Relaxed crystal structures

RbAuF6 (R-3), relaxed in r2SCAN+rVV10:
{"group": "R-3", "cell": {"a": 7.494, "c": 7.425}, "sites": [["Rb", "3a", 0, 0, 0], ["Au", "3b", 0, 0, 0.5], ["F", "18f", 0.0519, 0.2257, 0.6531]]}

KOsF6 (R-3), relaxed in r2SCAN+rVV10:
{"group": "R-3", "cell": {"a": 7.313, "c": 7.224}, "sites": [["K", "3a", 0, 0, 0], ["Os", "3b", 0, 0, 0.5], ["F", "18f", 0.0586, 0.2301, 0.656]]}

MnPtF6 (R-3), relaxed in r2SCAN+rVV10:
{"group": "R-3", "cell": {"a": 4.97, "c": 14.185}, "sites": [["Mn", "3a", 0, 0, 0], ["Pt", "3b", 0, 0, 0.5], ["F", "18f", 0.3126, 0.3226, 0.5815]]}

KMoN6 (R-3m), relaxed in r2SCAN+rVV10:
{"group": "R-3m", "cell": {"a": 6.176, "c": 11.134}, "sites": [["K", "3a", 0, 0, 0], ["Mo", "3b", 0, 0, 0.5], ["N", "18h", 0.1411, 0.8589, 0.3797]]}

BaNiF6 (R-3), relaxed in r2SCAN+rVV10:
{"group": "R-3", "cell": {"a": 7.165, "c": 6.933}, "sites": [["Ba", "3a", 0, 0, 0], ["Ni", "3b", 0, 0, 0.5], ["F", "18f", 0.0637, 0.2234, 0.6521]]}

NiMnF6 (R-3), relaxed in r2SCAN+rVV10:
{"group": "R-3", "cell": {"a": 4.773, "c": 13.144}, "sites": [["Mn", "3a", 0, 0, 0], ["Ni", "3b", 0, 0, 0.5], ["F", "18f", 0.322, 0.3516, 0.5869]]}

MnGeF6 (R-3), relaxed in PBEsol:
{"group": "R-3", "cell": {"a": 5.2, "c": 13.545}, "sites": [["Mn", "3a", 0, 0, 0], ["Ge", "3b", 0, 0, 0.5], ["F", "18f", 0.2581, 0.3063, 0.5774]]}
